Relaxed surfaces of KSb2TaHf3S12 (P2)

Miller indices refer to the conventional cell with roughly a = 6.5 Å, b = 11.2 Å, c = 7.7 Å, beta = 90.3°. A slab's termination, or an adsorbate's site, needn't be the most stable one. Unless it was free, the lattice is the bulk crystal's, which may come from another functional.

A (001) slab (12 Hf, 4 K, 48 S, 8 Sb and 4 Ta atoms), relaxed in r2SCAN:
76
Lattice="11.1958 0 0 0 12.9366 0 0 0 30.9743" pbc="T T F"
K 0.036 12.933 8.039
S 7.543 2.091 10.232
S 0.013 2.295 10.199
S 2.073 5.346 10.18
S 9.18 5.324 10.155
S 5.533 5.495 10.229
S 3.659 8.49 10.246
S 7.531 8.576 10.226
S 0.003 8.819 10.153
S 2.034 11.847 10.229
S 9.206 11.83 10.202
S 3.643 2.002 10.262
S 5.527 11.975 10.272
Sb 11.155 6.475 11.472
Hf 1.897 3.259 11.642
Sb 5.629 3.252 11.648
Hf 9.305 3.259 11.645
Ta 3.728 6.454 11.624
Hf 7.445 6.455 11.643
Hf 1.875 9.7 11.622
Hf 9.322 9.703 11.641
Sb 11.193 0.021 11.704
Sb 5.639 9.661 11.688
Ta 3.795 12.925 11.689
Hf 7.444 12.93 11.684
S 0.01 4.226 13.042
S 1.985 7.551 13.005
S 9.276 7.568 13.041
S 5.523 0.955 13.087
S 2.011 1.12 13.083
S 9.235 1.132 13.117
S 7.553 4.369 13.093
S 3.635 4.466 13.062
S 5.527 7.397 13.057
S 0.017 10.651 13.104
S 7.573 10.827 13.098
S 3.611 10.924 13.06
K 0.047 6.46 15.432
K 0.047 12.906 15.542
S 3.635 1.963 17.912
S 7.553 2.06 17.881
S 0.01 2.203 17.933
S 2.011 5.309 17.891
S 9.235 5.297 17.857
S 5.523 5.475 17.887
S 3.611 8.442 17.915
S 7.573 8.539 17.876
S 0.017 8.715 17.87
S 9.276 11.798 17.933
S 5.527 11.968 17.917
S 1.985 11.815 17.969
Hf 1.897 3.17 19.332
Sb 5.629 3.177 19.326
Hf 9.305 3.17 19.33
Ta 3.795 6.44 19.286
Hf 7.444 6.436 19.291
Sb 11.193 6.408 19.27
Sb 5.639 9.705 19.286
Hf 9.322 9.663 19.333
Hf 7.445 12.91 19.331
Hf 1.875 9.666 19.353
Ta 3.728 12.912 19.351
Sb 11.155 12.89 19.503
S 5.533 0.934 20.745
S 7.543 4.338 20.743
S 3.643 4.427 20.712
S 5.527 7.39 20.702
S 2.034 7.519 20.745
S 7.531 10.789 20.748
S 3.659 10.876 20.729
S 2.073 1.083 20.794
S 9.18 1.105 20.82
S 0.013 4.134 20.775
S 9.206 7.536 20.772
S 0.003 10.547 20.821
K 0.036 6.433 22.935

A (13-2) slab (15 Hf, 5 K, 60 S, 10 Sb and 5 Ta atoms), relaxed in r2SCAN with the first 19 atoms held:
95
Lattice="15.036 0 0 1.5977 15.0074 0 0 0 25.8552" pbc="T T F"
S 6.863 9.077 12.727
S 13.653 1.587 12.755
Hf 11.125 1.612 12.944
S 1.419 3.943 12.941
Hf 13.897 4.113 12.944
Sb 1.591 6.619 12.907
K 9.098 6.62 12.897
S 4.321 6.667 12.859
Ta 4.362 9.12 12.906
S 9.689 11.42 12.867
Hf 7.144 11.621 12.914
Sb 9.949 14.118 12.943
S 12.623 14.055 12.872
S 7.229 14.185 12.927
S 8.566 1.814 12.98
S 13.982 6.656 12.991
S 1.922 9.278 13.014
S 11.345 4.163 13.124
S 4.601 11.552 13.128
S 10.596 4.84 7.765
S 3.901 12.492 7.844
S 2.926 2.24 7.898
K 13.04 2.24 7.942
S 5.928 4.81 7.911
S 11.252 9.699 7.924
Sb 13.792 9.775 7.889
Sb 5.403 2.302 7.993
S 8.373 2.448 8.008
S 13.371 6.865 7.995
S 1.667 9.958 8.028
S 14.057 12.305 7.98
S 6.664 14.464 8.097
S 8.432 7.182 8.297
Hf 10.943 7.32 8.41
S 1.66 14.919 8.441
Ta 8.185 4.847 8.484
Hf 1.418 12.417 8.501
Hf 4.109 14.916 8.516
S 9.59 14.384 10.235
S 1.372 6.898 10.254
K 11.807 11.893 10.312
S 10.88 1.708 10.395
Hf 8.315 1.878 10.408
S 13.776 4.304 10.389
Hf 13.906 6.901 10.408
Hf 1.647 9.408 10.41
S 14.068 9.481 10.413
S 7.07 11.942 10.382
Ta 7.103 14.355 10.384
S 5.73 1.906 10.484
Sb 11.18 4.373 10.508
S 4.196 9.247 10.461
Sb 4.312 11.91 10.47
S 8.278 4.47 10.764
S 11.336 7.144 10.783
S 1.664 11.983 10.865
S 4.659 14.622 10.862
S 1.595 1.374 14.951
S 15.306 13.567 14.953
S 6.913 6.06 15.098
S 9.886 8.738 15.092
Sb 13.852 1.326 15.327
S 12.542 11.218 15.335
S 4.463 8.906 15.39
Sb 7.165 8.854 15.403
Hf 9.981 11.312 15.444
Hf 12.764 13.815 15.449
S 11.212 1.359 15.452
S 4.117 3.75 15.462
Ta 1.516 3.826 15.475
S 14.123 3.99 15.473
Hf 4.359 6.333 15.455
S 7.403 11.497 15.471
K 6.388 1.309 15.558
S 1.828 6.239 15.609
S 10.214 13.833 15.612
S 3.154 13.315 17.076
Ta 15.754 13.307 17.229
Hf 1.796 0.762 17.288
Hf 7.303 5.901 17.473
Hf 10.096 8.284 17.465
S 9.743 5.882 17.635
S 1.49 3.296 17.746
Sb 12.772 10.782 17.818
S 15.553 11.124 17.83
S 13.41 13.744 17.797
S 4.147 0.949 17.934
S 4.836 6.38 17.86
S 12.501 8.339 17.901
S 10.06 10.845 17.885
K 4.927 10.857 17.859
Sb 4.441 3.487 17.983
S 6.922 3.508 17.97
S 7.575 8.431 18.035
S 14.494 0.557 18.169

A (101) slab (9 Hf, 3 K, 36 S, 6 Sb and 3 Ta atoms), relaxed in r2SCAN with the first 19 atoms held:
57
Lattice="10.0366 0 0 0 11.1958 0 0 0 28.3512" pbc="T T F"
S 8.341 5.67 12.747
S 8.204 1.969 12.845
Sb 0 0.019 12.916
Hf 0 3.753 12.916
Ta 0 7.427 12.916
S 8.239 9.174 12.852
S 1.832 1.969 12.987
S 1.798 9.174 12.98
S 1.695 5.67 13.085
S 6.249 11.186 15.195
Hf 7.965 1.887 15.4
S 6.14 3.647 15.353
S 9.79 3.647 15.447
Sb 7.965 5.563 15.4
S 6.103 7.56 15.442
S 9.827 7.56 15.357
Hf 7.965 9.306 15.4
K 2.947 11.146 15.4
S 9.681 11.186 15.604
S 2.888 5.642 7.833
Sb 4.246 0.118 7.949
S 6.001 1.894 8.018
S 2.523 2.254 7.989
S 2.52 8.851 8.037
S 5.892 9.191 8.021
Hf 4.499 3.8 8.516
S 6.072 5.717 8.455
Ta 4.465 7.457 8.601
S 0.425 -0.001 10.193
K 7.199 11.093 10.307
Hf 2.095 1.903 10.404
S 0.253 3.654 10.372
Sb 2.044 5.549 10.428
Hf 2.064 9.288 10.4
S 3.871 0.004 10.456
S 0.193 7.564 10.48
S 3.947 3.669 10.857
S 4.038 7.602 10.855
S 4.02 2.03 17.592
S 4.061 9.128 17.59
Sb 5.932 0.029 17.844
S 7.744 1.94 17.945
Hf 5.905 3.768 17.944
S 4.156 5.664 17.944
S 7.709 9.218 17.944
Ta 5.924 7.442 17.96
S 7.584 5.679 18.079
Hf 3.669 1.874 19.987
Hf 3.642 9.366 19.968
S 2.006 0.009 20.075
S 5.635 3.39 20.35
S 5.678 7.786 20.262
K 8.903 11.183 20.313
Sb 3.683 5.582 20.481
S 2.111 3.667 20.576
S 2.153 7.568 20.625
S 5.328 11.183 20.586
